Relaxed surfaces of CrIrAu (P4/nmm)

Miller indices refer to the conventional cell with roughly a = 2.8 Å, c = 11.9 Å. A slab's termination, or an adsorbate's site, needn't be the most stable one. Unless it was free, the lattice is the bulk crystal's, which may come from another functional.

A (001) slab (4 Au, 4 Cr and 4 Ir atoms), relaxed in r2SCAN:
12
Lattice="3.9117 0 0 0 3.9202 0 0 0 23.8231" pbc="T T F"
Au 0 0.98 7.195
Au 1.956 2.94 7.195
Cr 1.956 0.98 9.15
Cr 0 2.94 9.15
Ir 0 0.98 10.95
Ir 1.956 2.94 10.95
Ir 1.956 0.98 12.873
Ir 0 2.94 12.873
Cr 0 0.98 14.674
Cr 1.956 2.94 14.674
Au 1.956 0.98 16.629
Au 0 2.94 16.629
